Relaxed structures: R-3m AgScO2(0001) on P63/mmc MoTe2(0001)

4 cells of AgScO2(0001) on 3 of MoTe2(0001), with [11-20] along [1-100]; the film is strained by −4.0% and −4.0% in the plane and +1.9% along its normal. The learned potential PET-MAD placed the film on the substrate, for up to three pairs of terminations. DFT then relaxed up to 6 Å on each side of the interface, with the rest of the substrate held and the rest of the film rigid, and the same atoms of each slab alone.

The interface (12 Ag, 12 Mo, 24 O, 12 Sc and 24 Te atoms), relaxed in r2SCAN+rVV10:
84
Lattice="0 6.1415 0 -5.3187 -3.0708 0 0 0 60.48" pbc="T T F"
Te -3.551 -2.047 7.689
Te -1.778 1.024 7.689
Te -0.005 4.094 7.689
Mo -1.78 -1.023 9.479
Mo -3.553 2.048 9.479
Mo -0.007 2.048 9.479
Te -3.552 -2.047 11.272
Te -1.779 1.024 11.272
Te -0.006 4.094 11.272
Te -1.773 -1.024 14.75
Te -3.546 2.047 14.75
Te 0 2.047 14.75
Mo -3.546 -2.047 16.546
Mo -1.773 1.024 16.546
Mo 0 4.094 16.546
Te -1.773 -1.024 18.341
Te -3.546 2.047 18.341
Te 0 2.047 18.341
Te -3.546 -2.047 21.87
Te -1.773 1.024 21.87
Te 0 4.094 21.87
Mo -1.773 -1.024 23.665
Mo -3.546 2.047 23.665
Mo 0 2.047 23.665
Te -3.546 -2.047 25.461
Te -1.773 1.024 25.461
Te 0 4.094 25.461
Te -1.775 -1.014 28.921
Te -3.553 2.049 28.924
Te -0.015 2.059 29.036
Mo -3.466 4.054 30.74
Mo -1.871 0.976 30.76
Mo -0.012 4.208 30.761
Te 0 2.052 32.409
Te -1.789 -1.033 32.612
Te -3.544 2.068 32.601
Ag -2.587 3.513 34.904
Ag -5.28 -1.087 34.968
O -3.447 -0.969 36.451
O -0.784 3.64 36.462
O -0.743 0.649 36.563
O -3.396 2.187 36.559
Sc -1.643 -0.912 37.498
Sc -4.298 0.627 37.495
Sc -4.314 -2.473 37.695
Sc -1.657 2.136 37.703
O -5.167 -0.88 38.691
O -2.559 0.57 38.663
O -5.218 2.107 38.662
O -2.511 3.728 38.693
Ag -5.197 -0.925 40.746
Ag -2.538 0.61 40.746
Ag -5.197 2.146 40.746
Ag -2.538 3.681 40.746
O -5.198 -0.924 42.82
O -2.539 0.611 42.82
O -5.198 2.146 42.82
O -2.539 3.682 42.82
Sc -3.425 -0.925 43.899
Sc -0.766 0.61 43.899
Sc -3.425 2.146 43.899
Sc -0.766 3.681 43.899
O -4.312 -2.461 44.979
O -1.653 -0.926 44.979
O -4.312 0.61 44.979
O -1.653 2.145 44.979
Ag -4.311 -2.461 47.053
Ag -1.652 -0.925 47.053
Ag -4.311 0.61 47.053
Ag -1.652 2.146 47.053
O -4.281 -2.456 49.104
O -1.687 -0.921 49.12
O -4.281 0.615 49.104
O -1.687 2.15 49.12
Sc -5.216 -0.92 50.124
Sc -5.216 2.151 50.124
Sc -2.528 0.616 50.261
Sc -2.528 3.687 50.261
O -0.751 0.615 51.231
O -0.751 3.685 51.231
O -3.451 -0.92 51.307
O -3.451 2.151 51.307
Ag -4.434 -2.456 52.798
Ag -4.434 0.614 52.798

The strained slab of R-3m AgScO2(0001) alone (12 Ag, 24 O and 12 Sc atoms), relaxed in r2SCAN+rVV10:
48
Lattice="0 6.1415 0 -5.3187 -3.0708 0 0 0 32" pbc="T T F"
Ag -5.278 -1.042 7.076
Ag -2.619 3.564 7.076
O -3.45 -0.946 8.554
O -0.79 3.66 8.554
O -0.759 0.644 8.652
O -3.418 2.179 8.652
Sc -1.652 -0.904 9.607
Sc -4.312 0.631 9.607
Sc -4.328 -2.468 9.786
Sc -1.669 2.138 9.786
O -5.184 -0.88 10.784
O -2.568 0.581 10.761
O -5.227 2.117 10.761
O -2.525 3.726 10.784
Ag -5.208 -0.924 12.846
Ag -2.549 0.611 12.846
Ag -5.208 2.146 12.846
Ag -2.549 3.682 12.846
O -5.209 -0.924 14.919
O -2.55 0.612 14.919
O -5.209 2.147 14.919
O -2.55 3.683 14.919
Sc -3.436 -0.924 15.998
Sc -0.777 0.611 15.998
Sc -3.436 2.147 15.998
Sc -0.777 3.682 15.998
O -4.323 -2.46 17.078
O -1.664 -0.925 17.078
O -4.323 0.61 17.078
O -1.664 2.146 17.078
Ag -4.322 -2.46 19.152
Ag -1.662 -0.924 19.152
Ag -4.322 0.611 19.152
Ag -1.662 2.146 19.152
O -4.292 -2.455 21.204
O -1.698 -0.92 21.219
O -4.292 0.616 21.204
O -1.698 2.151 21.219
Sc -5.227 -0.919 22.224
Sc -5.227 2.152 22.224
Sc -2.538 0.617 22.36
Sc -2.538 3.688 22.36
O -0.762 0.615 23.33
O -0.762 3.686 23.33
O -3.462 -0.919 23.406
O -3.462 2.152 23.406
Ag -4.444 -2.456 24.897
Ag -4.444 0.615 24.897
